Relaxed surfaces of NaPd4Sn4 (I4/m)

Miller indices refer to the conventional cell with roughly a = 9.1 Å, c = 5.2 Å. A slab's termination, or an adsorbate's site, needn't be the most stable one. Unless it was free, the lattice is the bulk crystal's, which may come from another functional.

A (110) slab (4 Na, 16 Pd and 16 Sn atoms), relaxed in r2SCAN with the first 10 atoms held:
36
Lattice="5.1573 0 0 0 12.6996 0 0 0 27.5196" pbc="T T F"
Pd 0 3.288 12.008
Pd 2.579 9.638 12.008
Sn 2.579 3.391 12.862
Sn 0 9.74 12.862
Na 2.579 0 13.76
Na 0 6.35 13.76
Sn 0 2.959 14.658
Sn 2.579 9.309 14.658
Pd 2.579 3.061 15.511
Pd 0 9.411 15.511
Na 0 0.075 7.908
Sn 2.579 2.809 8.378
Sn 0 9.149 8.388
Pd 2.579 9.493 9.088
Pd 0 2.886 9.194
Sn 0 5.38 10.258
Sn 2.579 11.79 10.334
Pd 2.579 4.538 10.465
Sn 2.579 7.246 10.515
Pd 0 10.886 10.472
Pd 2.579 1.689 10.826
Pd 0 8.005 10.833
Sn 0 0.839 10.993
Sn 2.579 5.511 16.527
Pd 0 4.66 16.694
Pd 2.579 11.044 16.687
Pd 2.579 8.164 17.047
Sn 0 11.803 17.005
Pd 0 1.812 17.054
Sn 0 7.259 17.186
Sn 2.579 0.97 17.262
Pd 2.579 3.463 18.326
Pd 0 9.556 18.432
Sn 0 3.54 19.141
Sn 2.579 9.9 19.132
Na 2.579 6.274 19.611

A (110) slab (2 Na, 8 Pd and 8 Sn atoms), relaxed in r2SCAN with the first 7 atoms held:
18
Lattice="5.1573 0 0 2.5786 6.3498 0 0 0 26.6214" pbc="T T F"
Pd 2.579 1.751 10.698
Sn 5.157 0.898 10.801
Pd 5.157 3.288 12.008
Sn 2.579 3.391 12.862
Na 2.579 0 13.76
Sn 5.157 2.959 14.658
Pd 2.579 3.061 15.511
Na 5.157 0.144 7.798
Sn 2.579 2.925 8.28
Pd 5.157 3.007 9.105
Sn 5.157 5.432 10.289
Pd 2.579 4.58 10.457
Pd 5.157 4.622 16.689
Pd 5.157 1.76 17.019
Sn 2.579 5.42 17.017
Sn 2.579 0.874 17.147
Pd 2.579 3.182 18.393
Sn 5.157 3.442 19.121

A (001) slab (4 Na, 16 Pd and 16 Sn atoms), relaxed in r2SCAN with the first 18 atoms held:
36
Lattice="8.98 0 0 0 8.98 0 0 0 22.5559" pbc="T T F"
Pd 3.564 1.087 9.989
Sn 6.252 1.457 9.989
Sn 1.457 2.728 9.989
Pd 7.893 3.564 9.989
Na 4.49 4.49 9.989
Pd 1.087 5.416 9.989
Sn 7.523 6.252 9.989
Sn 2.728 7.523 9.989
Pd 5.416 7.893 9.989
Na 0 0 12.567
Pd 5.577 0.926 12.567
Sn 3.033 1.762 12.567
Sn 7.218 3.033 12.567
Pd 0.926 3.403 12.567
Pd 8.054 5.577 12.567
Sn 1.762 5.947 12.567
Sn 5.947 7.218 12.567
Pd 3.403 8.054 12.567
Na 0 0 7.388
Sn 2.976 1.688 7.362
Sn 7.292 2.976 7.362
Sn 1.688 6.004 7.362
Sn 6.004 7.292 7.362
Pd 5.546 0.972 7.552
Pd 0.972 3.434 7.552
Pd 8.008 5.546 7.552
Pd 3.434 8.008 7.552
Pd 3.518 1.056 15.004
Pd 7.924 3.518 15.004
Pd 1.056 5.462 15.004
Pd 5.462 7.924 15.004
Sn 6.178 1.514 15.193
Sn 1.514 2.802 15.193
Na 4.49 4.49 15.168
Sn 7.466 6.178 15.193
Sn 2.802 7.466 15.193

A (310) slab (4 Na, 16 Pd and 16 Sn atoms), relaxed in r2SCAN with the first 18 atoms held:
36
Lattice="5.1573 0 0 2.5786 14.1986 0 0 0 24.7027" pbc="T T F"
Pd 5.157 8.717 10.25
Sn 2.579 3.048 10.412
Sn 2.579 7.999 10.723
Pd 2.579 10.677 10.734
Na 0 0 10.931
Pd 5.157 3.521 11.129
Sn 5.157 6.199 11.14
Sn 5.157 11.15 11.451
Pd 2.579 5.482 11.613
Pd 2.579 3.037 13.089
Sn 2.579 11.568 13.251
Sn 5.157 2.32 13.562
Pd 5.157 4.998 13.574
Na 5.157 8.519 13.771
Sn 2.579 0.52 13.98
Pd 5.157 12.041 13.969
Sn 2.579 5.471 14.291
Pd 2.579 14.001 14.453
Sn 5.157 8.728 7.585
Sn 5.157 13.61 7.621
Pd 5.157 0.238 7.773
Pd 2.579 1.962 8.078
Na 2.579 5.799 8.249
Pd 2.579 9.119 8.288
Sn 2.579 11.827 8.259
Sn 5.157 2.777 8.453
Pd 5.157 11.182 8.805
Pd 2.579 11.536 15.897
Sn 5.157 5.742 16.249
Sn 5.157 10.891 16.444
Pd 5.157 13.599 16.415
Na 2.579 2.72 16.454
Pd 2.579 6.558 16.624
Pd 5.157 8.281 16.93
Sn 2.579 9.108 17.081
Sn 2.579 13.99 17.117
